Relaxed point defects in AgLi3Y4Se2S6 (R-3m)

Each is one defect in a periodic cell, named by the atoms that it adds and removes. Nearby atoms may have rearranged, and its site needn't be the most stable one. Unless it was free, the lattice is the bulk crystal's, which may come from another functional.

Se in place of one Y atom (Ag4Li12S24Se9Y15, charge +1), relaxed in r2SCAN:
64
Lattice="0 9.1657 6.2842 7.9378 -4.5829 6.2842 7.9378 4.5829 -6.2842" pbc="T T T"
S 5.944 3.442 -4.67
S 9.945 3.433 -4.672
S 7.934 6.898 -4.668
Se 7.938 4.59 -1.488
Li 5.958 3.405 -0.052
Li 3.971 0.013 -0.006
Li 11.875 0.014 0.002
Li 2.008 3.452 -0.012
Li 9.912 3.511 0.021
Li 13.881 3.456 0.012
Li 8.021 6.846 0.017
Li 5.943 10.276 -0.007
Li 9.921 10.311 0.002
Ag 11.791 6.805 0.117
Se 3.985 2.303 1.467
Se 11.883 2.307 1.473
Se 7.937 9.154 1.464
S 5.97 -1.097 1.63
S 9.903 -1.085 1.634
S 2.035 5.726 1.626
S 9.8 5.676 1.649
S 13.856 5.735 1.618
S 4.009 9.121 1.631
S 11.893 9.14 1.614
S 7.904 2.53 1.698
S 6.153 5.589 1.693
Se 7.804 4.522 3.012
Y 1.974 1.147 3.107
Y 13.892 1.154 3.124
Y 1.998 8.021 3.147
Y 7.943 11.468 3.116
Y 7.946 -2.276 3.156
Y 5.938 1.137 3.159
Y 9.934 1.173 3.192
Y 3.95 4.577 3.157
Y 11.873 4.59 3.159
Y 5.982 8.032 3.182
Y 9.91 8.009 3.151
Y 13.888 8.021 3.153
S 6.1 3.521 4.573
S 9.831 3.485 4.635
S 7.937 6.78 4.616
S 3.972 0.033 4.656
S 11.913 0.006 4.662
S 2.002 3.433 4.656
S 13.884 3.437 4.659
S 5.96 10.325 4.658
S 9.907 10.313 4.66
Se 7.931 0.027 4.831
Se 3.991 6.863 4.823
Se 11.89 6.875 4.832
Ag 11.727 2.421 6.074
Li 9.815 5.665 6.138
Ag 7.961 8.911 6.118
Li 7.982 2.395 6.189
Li 6.043 5.718 6.212
Se 7.944 4.591 7.765
Y 7.927 0.013 9.407
Y 3.965 6.866 9.414
Y 11.904 6.879 9.388
S 7.944 2.277 10.925
S 5.934 5.749 10.927
S 9.946 5.742 10.925
Ag 7.92 4.585 12.539

Se in place of one Y atom (Ag4Li12S24Se9Y15, charge -1), loosely relaxed in r2SCAN:
64
Lattice="0 9.1657 6.2842 7.9378 -4.5829 6.2842 7.9378 4.5829 -6.2842" pbc="T T T"
S 5.971 3.468 -4.67
S 7.95 6.898 -4.665
Y 7.972 2.317 -3.171
Y 11.913 2.32 -3.096
S 11.854 4.551 -1.632
Se 7.939 4.591 -1.479
Li 5.829 3.317 -0.25
Li 11.806 0.059 -0.023
Li 10.053 3.737 0.019
Li 8.247 6.886 -0.009
Li 5.941 10.179 -0.04
Li 4.075 -0.023 0.051
Li 2.053 3.572 0.053
Ag 11.952 6.864 0.543
S 5.977 5.737 1.41
Se 7.976 9.185 1.44
Se 3.998 2.296 1.456
Se 11.899 2.321 1.471
S 2.02 -1.14 1.607
S 9.889 -1.024 1.635
S 7.774 2.434 1.582
S 10.01 5.785 1.561
S 4.052 9.12 1.622
S 5.963 -1.044 1.692
S 2.117 5.688 1.678
S 13.991 5.69 1.746
S 11.946 9.258 1.722
Se 7.276 4.384 2.675
Y 7.949 -2.247 3.14
Y 1.994 1.161 3.124
Y 13.907 1.178 3.137
Y 11.859 4.623 3.14
Y 2.053 7.997 3.116
Y 9.926 7.979 3.119
Y 9.916 1.246 3.195
Y 4.147 4.528 3.205
Y 0.084 4.593 3.17
Y 6.038 8.039 3.176
Y 13.927 8.024 3.194
Y 5.9 1.201 3.275
S 11.9 -0.014 4.611
S 2.004 3.434 4.623
S 9.85 3.472 4.616
S 7.927 6.814 4.569
S 5.94 10.349 4.606
S 5.984 -3.402 4.679
S 13.905 3.439 4.665
S 0.074 6.891 4.667
S 9.898 10.311 4.657
Se 4.054 6.866 4.822
Se 7.955 0.043 4.852
Se 11.9 6.886 4.858
S 5.58 3.175 5.081
Li 9.652 5.588 5.906
Ag 11.724 2.423 5.986
Ag 7.903 8.798 6.147
Li 7.746 2.449 6.15
Li 5.909 5.424 6.223
Li 2.062 5.711 6.28
Li 6.002 -1.12 6.351
Se 7.964 4.598 7.77
Y 11.897 6.886 9.316
S 9.967 5.746 10.874
Ag 7.976 4.601 12.53

Se in place of one Y atom (Ag4Li12S24Se9Y15, charge -3), loosely relaxed in r2SCAN:
64
Lattice="0 9.1657 6.2842 7.9378 -4.5829 6.2842 7.9378 4.5829 -6.2842" pbc="T T T"
S 7.938 6.821 -4.697
Y 5.948 5.694 -3.159
Se 7.942 4.549 -1.5
Ag 11.798 6.785 -0.174
Li 5.901 10.085 -0.073
Li 2.091 3.546 -0.05
Li 6.139 3.549 0.244
Li 9.77 3.521 0.198
Li 7.924 6.5 0.334
Ag 7.927 0.257 0.667
Se 3.983 2.257 1.405
Se 11.908 2.251 1.41
S 10.084 5.748 1.437
S 5.774 5.781 1.433
Se 7.939 9.098 1.367
S 5.93 -1.168 1.634
S 1.972 5.694 1.622
S 13.915 5.696 1.622
S 3.989 9.126 1.633
S 11.929 9.148 1.615
S 5.985 12.575 1.599
S 9.898 12.578 1.598
S 9.958 -1.164 1.65
S 7.94 2.429 1.716
Y 9.935 7.92 3.018
Y 1.997 1.123 3.118
Y 5.973 1.184 3.122
Y 9.911 1.187 3.134
Y 4.045 4.555 3.075
Y 11.841 4.551 3.077
Y 6.04 7.904 3.15
Y 2.008 7.972 3.108
Y 13.897 7.966 3.123
Y 7.937 11.381 3.135
Se 7.752 5.912 4.367
S 1.97 3.445 4.543
S 13.916 3.45 4.534
S 3.978 -0.07 4.565
S 11.896 -0.08 4.56
S 5.882 10.356 4.599
S 10.002 10.382 4.583
S 5.781 3.289 4.728
S 10.1 3.298 4.732
Se 7.937 -0.027 4.801
Se 3.968 6.832 4.814
Se 11.877 6.829 4.799
S 8.112 8.046 4.887
Li 7.941 2.44 6.031
Ag 12.014 2.187 6.078
Li 5.863 -1.04 6.242
Li 5.811 5.29 6.175
Li 10.093 5.264 6.203
Li 1.996 5.563 6.185
Li 4.177 9.192 6.18
Li 11.673 9.19 6.18
Se 7.946 4.541 7.737
Y 7.947 -0.038 9.348
Y 7.953 6.848 9.381
Y 11.931 6.832 9.364
Y 3.963 6.85 9.357
S 7.943 2.244 10.9
S 5.961 5.701 10.877
S 9.922 5.695 10.885
Ag 7.941 4.532 12.507

Se in place of one Y atom (Ag4Li12S24Se9Y15, charge -5), loosely relaxed in r2SCAN:
64
Lattice="0 9.1657 6.2842 7.9378 -4.5829 6.2842 7.9378 4.5829 -6.2842" pbc="T T T"
S 6.003 3.426 -4.616
S 9.884 3.426 -4.615
S 7.944 6.81 -4.622
Y 5.947 5.695 -3.092
Y 9.93 5.695 -3.097
Se 7.938 4.554 -1.424
Li 2.134 3.632 -0.012
Li 13.719 3.671 -0.004
Li 5.77 9.906 0.031
Li 10.115 9.908 0.033
Ag 7.942 13.649 -0.043
Li 6.037 3.566 0.245
Li 9.885 3.585 0.206
Ag 7.937 0.631 0.381
Li 7.953 5.969 0.909
S 5.52 5.808 1.321
S 10.382 5.823 1.305
Se 7.941 9.13 1.44
Se 3.967 2.242 1.455
Se 11.919 2.244 1.458
S 1.938 5.663 1.64
S 13.94 5.663 1.641
S 5.904 -1.135 1.722
S 9.972 -1.135 1.713
S 4.068 9.095 1.706
S 11.811 9.099 1.711
S 7.938 2.512 1.8
Y 4.047 4.556 3.139
Y 11.818 4.558 3.145
Y 2.042 7.978 3.061
Y 13.837 7.975 3.063
Y 5.992 1.177 3.157
Y 9.885 1.179 3.151
Y 6.142 7.808 3.213
Y 9.748 7.82 3.215
Y 7.941 11.363 3.201
Se 7.957 5.629 3.341
S 13.91 3.468 4.548
S 3.98 -0.101 4.592
S 11.885 -0.102 4.582
S 1.965 3.465 4.55
S 5.874 10.346 4.617
S 10.004 10.344 4.616
S 5.881 3.336 4.72
S 10.002 3.326 4.726
Se 7.937 -0.044 4.829
Se 3.995 6.817 4.845
Se 11.881 6.818 4.851
S 7.936 7.823 5.282
Li 6.547 5.653 5.579
Li 9.367 5.692 5.609
Ag 4.003 2.35 5.981
Ag 11.893 2.304 5.969
Li 7.965 2.414 6.076
Li 11.529 9.138 6.25
Li 4.379 9.121 6.253
Se 7.939 4.569 7.665
Y 7.938 6.865 9.344
Y 7.939 -0.011 9.397
Y 3.961 6.813 9.368
Y 11.917 6.807 9.361
S 7.937 2.304 10.831
S 5.977 5.679 10.851
S 9.895 5.683 10.857

Se in place of one Y atom (Ag4Li12S24Se9Y15, charge -2, atomic moments summing to 0.8 μB), loosely relaxed in r2SCAN:
64
Lattice="0 9.1657 6.2842 7.9378 -4.5829 6.2842 7.9378 4.5829 -6.2842" pbc="T T T"
S 7.947 6.841 -4.692
Se 7.938 4.562 -1.514
Li 2.065 3.495 -0.054
Ag 11.846 6.76 -0.11
Li 9.782 3.481 0.145
Li 6.115 3.497 0.171
Li 7.927 6.594 0.239
Ag 7.942 0.155 0.692
Se 3.989 2.281 1.413
Se 11.907 2.255 1.398
S 10.082 5.748 1.434
S 5.744 5.82 1.408
Se 7.931 9.112 1.368
S 5.932 -1.17 1.626
S 1.99 5.702 1.618
S 13.927 5.696 1.618
S 3.987 9.143 1.635
S 5.979 12.57 1.589
S 9.908 12.579 1.594
S 9.971 -1.17 1.653
S 7.947 2.411 1.701
Y 9.956 7.946 2.981
Y 2.004 1.122 3.105
Y 13.892 1.113 3.088
Y 5.984 1.177 3.109
Y 9.906 1.183 3.115
Y 4.042 4.566 3.109
Y 11.858 4.556 3.059
Y 2.001 7.986 3.131
Y 3.998 11.44 3.102
Y 7.945 11.392 3.125
Y 6.031 7.933 3.171
Se 7.656 5.822 4.256
S 3.983 -0.05 4.577
S 11.911 -0.038 4.59
S 1.979 3.444 4.559
S 13.89 3.43 4.557
S 5.894 10.348 4.599
S 9.987 10.354 4.574
Se 7.944 -0.019 4.801
S 5.758 3.272 4.751
S 10.136 3.292 4.755
Se 11.877 6.831 4.779
Se 3.95 6.857 4.824
S 8.157 7.895 4.874
Li 7.929 2.402 6.084
Li 5.891 -1.082 6.227
Ag 11.912 2.19 6.189
Li 5.779 5.316 6.191
Li 10.142 5.29 6.239
Li 1.973 5.629 6.19
Li 13.841 5.56 6.221
Li 4.119 9.208 6.191
Li 11.712 9.183 6.171
Se 7.957 4.559 7.729
S 4.017 4.586 7.887
Y 7.946 -0.037 9.37
Y 5.972 3.392 9.415
Y 3.964 6.86 9.375
Y 7.947 6.854 9.397
S 7.944 2.248 10.903
S 5.958 5.699 10.893
S 9.93 5.706 10.902
Ag 7.946 4.526 12.487

Se in place of one Y atom (Ag4Li12S24Se9Y15, charge -4, atomic moments summing to 0.7 μB), loosely relaxed in r2SCAN:
64
Lattice="0 9.1657 6.2842 7.9378 -4.5829 6.2842 7.9378 4.5829 -6.2842" pbc="T T T"
S 5.992 3.42 -4.63
S 9.897 3.418 -4.629
S 7.939 6.81 -4.65
Y 5.954 5.702 -3.115
Y 9.919 5.704 -3.121
Se 7.935 4.549 -1.43
Ag 7.945 13.607 -0.051
Li 2.122 3.618 0.001
Li 13.729 3.662 0.007
Li 5.773 9.936 0.022
Li 10.117 9.932 0.02
Li 6.039 3.566 0.245
Li 9.879 3.588 0.205
Ag 7.937 0.497 0.374
Li 7.949 6.154 0.811
S 5.544 5.817 1.332
S 10.347 5.821 1.33
Se 7.943 9.128 1.419
Se 3.975 2.243 1.452
Se 11.91 2.248 1.455
S 1.953 5.687 1.627
S 13.932 5.685 1.631
S 5.931 -1.115 1.702
S 9.948 -1.116 1.696
S 4.05 9.115 1.695
S 11.833 9.113 1.693
S 7.933 2.465 1.773
Y 4.04 4.559 3.128
Y 11.837 4.565 3.134
Y 2.042 7.978 3.088
Y 13.84 7.979 3.091
Y 5.984 1.197 3.174
Y 9.889 1.196 3.169
Y 6.087 7.841 3.17
Y 9.804 7.849 3.169
Y 7.942 11.379 3.164
Se 7.941 5.707 3.459
S 1.965 3.474 4.542
S 13.912 3.476 4.544
S 3.974 -0.103 4.594
S 11.889 -0.102 4.587
S 5.899 10.317 4.614
S 9.975 10.314 4.618
S 5.855 3.339 4.728
S 10.028 3.338 4.732
Se 7.934 -0.033 4.846
Se 4.004 6.818 4.856
Se 11.875 6.82 4.86
S 7.95 7.673 5.193
Li 6.39 5.6 5.733
Li 9.518 5.632 5.76
Ag 3.935 2.308 5.906
Ag 11.96 2.268 5.88
Li 7.964 2.411 6.09
Li 4.33 9.133 6.258
Li 11.568 9.147 6.256
Se 7.943 4.57 7.7
Y 7.941 -0.011 9.368
Y 3.968 6.814 9.374
Y 11.913 6.815 9.371
Y 7.943 6.862 9.392
S 7.94 2.3 10.85
S 5.971 5.685 10.881
S 9.907 5.683 10.882

Li in place of one S atom (Ag4Li13S23Se8Y16, charge +1), loosely relaxed in r2SCAN:
64
Lattice="0 9.1657 6.2842 7.9378 -4.5829 6.2842 7.9378 4.5829 -6.2842" pbc="T T T"
S 5.995 3.422 -4.674
Y 5.982 5.72 -3.18
Y 7.951 2.288 -3.138
S 9.932 1.214 -1.583
Se 7.978 4.603 -1.497
Li 6.012 3.321 -0.079
Li 12.088 -0.008 0.03
Li 1.993 3.418 -0.023
Li 9.949 3.422 -0.047
Li 7.415 6.759 -0.04
Li 5.994 10.279 -0.008
Li 10.006 7.979 0.511
Se 4.005 2.274 1.393
Se 11.945 2.308 1.441
Se 8.019 9.121 1.468
S 9.956 -1.165 1.609
S 7.984 2.305 1.59
S 5.999 5.745 1.597
S 13.949 5.699 1.636
S 4.002 9.145 1.614
S 9.934 12.559 1.6
S 0.076 2.322 1.672
S 1.997 5.649 1.672
S 9.951 5.838 1.69
S 11.829 9.09 1.687
Y 2.021 1.04 3.014
Y 4.08 4.612 3.014
Y 5.995 1.123 3.073
Y 9.954 1.135 3.112
Y 7.987 4.585 3.107
Y 11.924 4.598 3.116
Y 15.837 4.608 3.121
Y 2.013 7.993 3.106
Y 5.962 8.013 3.146
Y 9.932 8.018 3.437
S 4.009 -0.042 4.585
S 11.942 -0.011 4.624
S 6.012 3.427 4.587
S 9.955 3.444 4.611
S 13.934 3.432 4.641
S 5.965 10.306 4.616
S 7.885 6.832 4.698
Se 7.957 -0.008 4.788
Se 3.974 6.831 4.79
Se 11.978 6.833 4.884
Ag 3.42 2.607 5.04
Ag 7.934 -4.363 6.245
Li 5.826 -0.91 6.233
Ag 11.705 2.176 6.235
Li 7.666 2.289 6.234
Li 5.982 5.713 6.237
Li 1.819 6.249 6.243
Li 4.095 9.175 6.205
Li 10.025 5.572 6.313
Ag 7.986 9.129 6.305
Se 7.946 4.546 7.728
S 5.966 7.977 7.874
Y 5.947 3.417 9.402
Y 3.995 6.831 9.396
Y 7.961 6.86 9.398
Y 11.917 6.875 9.386
S 7.963 2.263 10.924
S 5.966 5.699 10.897
S 9.949 5.703 10.907

Li in place of one S atom (Ag4Li13S23Se8Y16, charge +3), loosely relaxed in r2SCAN:
64
Lattice="0 9.1657 6.2842 7.9378 -4.5829 6.2842 7.9378 4.5829 -6.2842" pbc="T T T"
Y 7.868 2.305 -3.121
Y 11.852 2.303 -3.149
S 5.879 1.194 -1.625
S 9.875 1.238 -1.604
Se 7.979 4.713 -1.534
Li 5.946 3.462 -0.18
Li 14.034 3.028 0.003
Li 9.894 3.481 -0.048
Li 11.852 0.019 0.084
Li 7.548 6.904 0.069
Li 9.73 10.628 0.078
Ag 7.945 0.002 0.157
Li 11.668 7.024 0.654
Se 3.839 2.373 1.33
S 7.943 2.395 1.506
Se 11.902 2.398 1.457
S 5.981 5.82 1.523
Se 7.925 9.178 1.459
S 9.868 12.535 1.523
S 9.9 -1.126 1.587
S 13.863 -1.092 1.631
S 15.858 2.408 1.641
S 9.901 5.802 1.683
S 11.836 9.159 1.685
S 13.643 5.881 1.792
Y 1.916 0.985 2.836
Y 5.909 1.178 2.754
Y 4.079 4.727 2.84
Y 9.896 1.185 3.035
Y 15.625 4.728 3.009
Y 11.859 -2.264 3.113
Y 13.845 1.189 3.142
Y 7.902 4.63 3.124
Y 5.909 8.083 3.162
Y 11.78 4.592 3.296
Y 9.838 8.074 3.279
Y 13.822 8.135 3.297
S 3.849 0.135 4.463
S 5.782 3.475 4.466
S 11.851 0.048 4.616
S 5.915 -3.333 4.672
Se 7.885 0.036 4.689
S 9.813 3.431 4.671
S 13.912 3.496 4.663
S 15.842 6.832 4.66
S 7.837 6.872 4.676
Se 3.881 6.779 4.751
Se 11.847 6.914 4.916
Ag 5.769 1.247 5.695
Li 9.852 -1.15 6.141
Li 3.957 9.163 6.112
Ag 11.715 2.25 6.233
Li 5.912 5.747 6.234
Ag 15.795 9.192 6.215
Li 8.347 2.389 6.279
Li 13.834 5.735 6.326
Li 9.888 5.767 6.367
Se 7.849 4.543 7.743
S 5.868 7.971 7.79
S 9.818 1.116 7.928
S 11.853 4.588 7.912
Y 7.897 6.887 9.318
Y 9.871 3.471 9.427
S 9.849 5.762 10.906

Li in place of one S atom (Ag4Li13S23Se8Y16, charge +2, atomic moments summing to 0.4 μB), loosely relaxed in r2SCAN:
64
Lattice="0 9.1657 6.2842 7.9378 -4.5829 6.2842 7.9378 4.5829 -6.2842" pbc="T T T"
S 9.861 3.445 -4.695
Y 11.851 2.317 -3.169
Y 7.863 2.313 -3.141
S 5.878 1.194 -1.638
S 9.879 1.234 -1.634
Se 7.939 4.688 -1.513
Li 5.899 3.483 -0.149
Li 11.837 0.029 0.043
Li 14.056 3.006 0.012
Li 9.889 3.497 -0.043
Ag 7.924 0.016 0.068
Li 7.569 6.856 0.076
Li 9.769 10.637 0.084
Li 11.568 7.077 0.451
Se 3.859 2.361 1.31
Se 11.893 2.382 1.441
Se 7.911 9.186 1.45
S 7.94 2.39 1.513
S 9.893 -1.122 1.579
S 13.846 -1.098 1.619
S 15.827 2.384 1.619
S 5.919 5.786 1.59
S 9.9 5.795 1.66
S 11.842 9.161 1.66
S 13.777 5.802 1.834
Y 5.91 1.177 2.78
Y 1.929 1.113 2.952
Y 9.895 1.189 3.039
Y 3.975 4.655 2.953
Y 11.861 -2.261 3.113
Y 13.832 1.184 3.131
Y 7.892 4.627 3.113
Y 15.766 4.647 3.139
Y 5.903 8.081 3.144
Y 9.838 8.073 3.227
Y 11.812 4.588 3.255
Y 13.843 8.108 3.257
S 3.892 0.112 4.5
S 5.822 3.452 4.502
S 5.904 -3.346 4.636
S 11.839 0.044 4.607
S 9.823 3.444 4.638
S 7.844 6.872 4.649
Se 7.88 0.039 4.693
S 13.887 3.467 4.683
Se 3.883 6.828 4.772
Se 11.847 6.914 4.886
Ag 5.781 1.241 5.754
Li 3.908 9.193 6.142
Li 9.836 -1.145 6.165
Li 5.896 5.739 6.237
Ag 15.794 9.16 6.222
Ag 11.78 2.272 6.257
Li 8.384 2.374 6.294
Li 13.815 5.734 6.337
Li 9.873 5.774 6.327
Se 7.859 4.558 7.726
S 5.872 7.978 7.795
S 9.82 1.152 7.904
S 11.849 4.606 7.905
Y 7.891 6.886 9.32
Y 9.866 3.48 9.416
S 9.85 5.775 10.895
S 7.916 2.282 10.965

Li in place of one Se atom (Ag4Li13S24Se7Y16, charge +1), loosely relaxed in r2SCAN:
64
Lattice="0 9.1657 6.2842 7.9378 -4.5829 6.2842 7.9378 4.5829 -6.2842" pbc="T T T"
S 5.975 3.448 -4.655
S 9.905 3.448 -4.653
S 7.937 6.851 -4.654
Y 7.942 2.349 -3.102
Y 5.999 5.7 -3.093
Y 9.875 5.698 -3.101
Li 5.556 3.145 -0.2
Li 10.351 3.172 -0.202
Li 7.958 7.402 -0.227
Ag 7.937 -0.018 0.094
Ag 3.988 6.857 0.103
Ag 11.896 6.88 0.121
Li 7.939 4.599 0.219
Se 11.991 2.244 1.468
Se 3.892 2.252 1.474
Se 7.934 9.254 1.476
S 5.944 -1.131 1.586
S 9.939 -1.138 1.587
S 7.935 2.402 1.564
S 1.989 5.719 1.583
S 6.048 5.674 1.578
S 9.83 5.677 1.565
S 13.893 5.713 1.584
S 3.981 9.171 1.584
S 11.893 9.17 1.588
Y 5.933 1.151 3.099
Y 9.942 1.151 3.093
Y 3.968 4.568 3.091
Y 11.913 4.564 3.092
Y 5.966 8.028 3.091
Y 9.908 8.035 3.098
Y 7.941 4.58 3.308
S 3.953 -0.026 4.637
S 11.918 -0.029 4.639
S 1.953 3.447 4.636
S 5.91 3.415 4.646
S 9.964 3.413 4.641
S 13.92 3.442 4.637
S 7.937 6.922 4.647
S 5.931 10.332 4.638
S 9.937 10.336 4.638
Se 7.937 0.015 4.755
Se 3.972 6.872 4.76
Se 11.894 6.868 4.755
Li 1.956 5.796 6.236
Li 3.918 9.159 6.234
Li 6.009 -1.203 6.256
Li 9.882 -1.187 6.253
Li 7.932 2.242 6.294
Li 5.91 5.747 6.286
Li 9.971 5.749 6.297
Li 13.907 5.806 6.262
Li 11.99 9.144 6.26
Se 7.941 4.583 7.694
Y 7.939 0 9.357
Y 5.956 3.438 9.383
Y 9.921 3.44 9.382
Y 3.968 6.877 9.36
Y 7.938 6.874 9.382
Y 11.909 6.875 9.362
S 7.937 2.281 10.89
S 5.941 5.736 10.89
S 9.931 5.736 10.892
Ag 7.939 4.597 12.481

Li in place of one Se atom (Ag4Li13S24Se7Y16, charge +3), loosely relaxed in r2SCAN:
64
Lattice="0 9.1657 6.2842 7.9378 -4.5829 6.2842 7.9378 4.5829 -6.2842" pbc="T T T"
S 6.023 3.473 -4.636
S 9.858 3.472 -4.636
S 7.941 6.8 -4.638
S 5.993 1.216 -1.67
S 9.874 1.222 -1.668
S 4.051 4.586 -1.666
S 11.816 4.588 -1.669
S 5.992 7.946 -1.666
Li 5.509 3.166 -0.225
Li 10.39 3.162 -0.247
Li 7.935 7.412 -0.239
Ag 7.939 -0.02 0.148
Ag 4.008 6.853 0.161
Ag 11.906 6.879 0.163
Li 7.953 4.582 0.647
Se 3.989 2.304 1.427
Se 11.892 2.304 1.427
Se 7.941 9.145 1.429
S 5.934 -1.114 1.611
S 9.947 -1.12 1.611
S 7.937 2.43 1.635
S 2.002 5.697 1.609
S 6.082 5.655 1.629
S 9.807 5.663 1.633
S 13.883 5.697 1.61
S 4.005 9.171 1.61
S 11.873 9.172 1.612
Y 2.117 1.22 2.957
Y 13.762 1.219 2.963
Y 7.937 11.306 2.959
Y 5.973 1.153 3.136
Y 9.902 1.152 3.133
Y 3.989 4.602 3.131
Y 11.891 4.6 3.135
Y 5.946 7.996 3.129
Y 9.931 8 3.136
Y 7.942 4.58 3.504
S 1.942 3.365 4.612
S 5.868 3.393 4.697
S 10.005 3.39 4.698
S 7.934 6.97 4.693
Se 7.935 0.002 4.797
Se 3.968 6.875 4.797
Se 11.905 6.876 4.796
Li 5.943 -1.132 6.204
Li 9.944 -1.123 6.198
Li 1.989 5.703 6.193
Li 13.881 5.709 6.206
Li 4.001 9.177 6.195
Li 11.889 9.168 6.206
Li 7.947 2.187 6.392
Li 5.861 5.775 6.384
Li 10.023 5.767 6.393
Se 7.939 4.584 7.709
Y 7.937 -0.012 9.365
Y 5.96 3.443 9.397
Y 9.915 3.443 9.398
Y 3.957 6.884 9.362
Y 7.938 6.868 9.396
Y 11.919 6.884 9.366
S 7.938 2.243 10.903
S 5.906 5.758 10.902
S 9.965 5.755 10.907
Ag 7.938 4.584 12.263

Li in place of one Se atom (Ag4Li13S24Se7Y16, charge +2, atomic moments summing to 0.4 μB), loosely relaxed in r2SCAN:
64
Lattice="0 9.1657 6.2842 7.9378 -4.5829 6.2842 7.9378 4.5829 -6.2842" pbc="T T T"
S 5.997 3.461 -4.644
S 9.882 3.46 -4.642
S 7.94 6.829 -4.644
Li 5.495 3.161 -0.197
Li 10.395 3.162 -0.206
Li 7.942 7.419 -0.202
Ag 7.941 0.016 0.1
Ag 4.011 6.851 0.102
Ag 11.877 6.856 0.111
Li 7.943 4.583 0.411
Se 3.919 2.269 1.465
Se 11.958 2.264 1.462
Se 7.934 9.221 1.466
S 5.943 -1.128 1.606
S 9.939 -1.132 1.602
S 7.939 2.415 1.604
S 1.992 5.712 1.604
S 6.062 5.667 1.608
S 9.818 5.668 1.603
S 13.89 5.71 1.603
S 3.989 9.17 1.605
S 11.889 9.169 1.608
Y 9.917 1.149 3.116
Y 2.016 1.162 3.098
Y 5.96 1.154 3.12
Y 13.864 1.162 3.103
Y 3.98 4.587 3.113
Y 11.903 4.589 3.115
Y 5.957 8.01 3.115
Y 9.921 8.012 3.12
Y 7.94 11.424 3.1
Y 7.94 4.583 3.4
S 3.938 -0.016 4.63
S 11.937 -0.016 4.632
S 1.955 3.424 4.63
S 13.919 3.421 4.63
S 5.95 10.345 4.63
S 9.923 10.346 4.629
S 5.894 3.407 4.67
S 9.984 3.403 4.668
S 7.936 6.941 4.671
Se 7.938 0.009 4.783
Se 3.972 6.873 4.782
Se 11.901 6.871 4.783
Li 5.986 -1.177 6.243
Li 9.899 -1.166 6.241
Li 1.973 5.752 6.231
Li 13.898 5.766 6.246
Li 3.95 9.166 6.231
Li 11.948 9.155 6.245
Li 7.95 2.214 6.349
Li 10.004 5.748 6.349
Li 5.882 5.758 6.34
Se 7.938 4.585 7.702
Y 7.938 -0.005 9.361
Y 5.97 3.444 9.393
Y 9.907 3.448 9.395
Y 3.964 6.88 9.357
Y 7.941 6.86 9.391
Y 11.913 6.879 9.362
S 7.938 2.259 10.899
S 5.924 5.747 10.895
S 9.952 5.747 10.9
Ag 7.938 4.584 12.342

Li in place of one Y atom (Ag4Li13S24Se8Y15, charge -2), loosely relaxed in r2SCAN:
64
Lattice="0 9.1657 6.2842 7.9378 -4.5829 6.2842 7.9378 4.5829 -6.2842" pbc="T T T"
S 7.954 6.878 -4.659
S 9.94 3.443 -4.638
S 5.958 3.464 -4.628
Y 11.907 2.281 -3.117
Y 9.922 5.744 -3.126
S 6.081 8.003 -1.571
Se 7.934 4.572 -1.478
Li 3.969 0 -0.002
Ag 8.045 -0.011 0.014
Li 11.909 -0.002 0.002
Li 5.95 3.502 0.018
Li 7.936 6.874 -0.002
Li 9.928 10.254 -0.02
Li 9.97 3.59 0.147
Li 13.826 3.623 0.139
Ag 11.908 6.697 0.438
Se 3.973 2.283 1.453
Se 11.909 2.329 1.489
Se 7.947 9.177 1.471
S 5.942 -1.137 1.645
S 7.93 2.296 1.621
S 2.007 5.721 1.641
S 5.942 5.721 1.645
S 9.802 5.748 1.572
S 3.969 9.157 1.632
S 11.908 9.181 1.619
S 9.929 -1.12 1.663
Y 3.971 4.577 3.14
Y 7.956 4.579 3.141
Li 11.902 4.584 3.135
Y 15.865 4.583 3.138
Y 9.95 7.946 3.126
Y 13.869 7.949 3.124
Y 5.967 8.016 3.122
Y 7.938 11.451 3.14
Y 5.961 1.164 3.153
Y 9.956 1.226 3.156
Y 13.861 1.227 3.153
S 3.974 0.008 4.648
S 2 3.448 4.641
S 5.938 3.448 4.643
S 5.938 10.308 4.642
S 9.922 10.289 4.629
S 11.908 -0.015 4.664
S 9.806 3.427 4.709
S 7.926 6.868 4.656
Se 7.941 -0.01 4.805
Se 11.91 6.838 4.79
Se 3.97 6.883 4.824
Ag 11.91 2.483 5.855
Li 9.998 5.54 6.137
Li 13.843 5.562 6.134
Li 9.925 -1.087 6.307
Li 7.936 2.294 6.28
Li 5.957 5.674 6.259
Ag 15.769 9.163 6.274
Se 7.939 4.592 7.756
S 6.074 1.158 7.859
Y 9.912 3.429 9.408
Y 7.94 6.868 9.423
Y 11.913 6.882 9.401
S 7.951 2.284 10.943
S 5.952 5.707 10.908
S 9.939 5.724 10.925
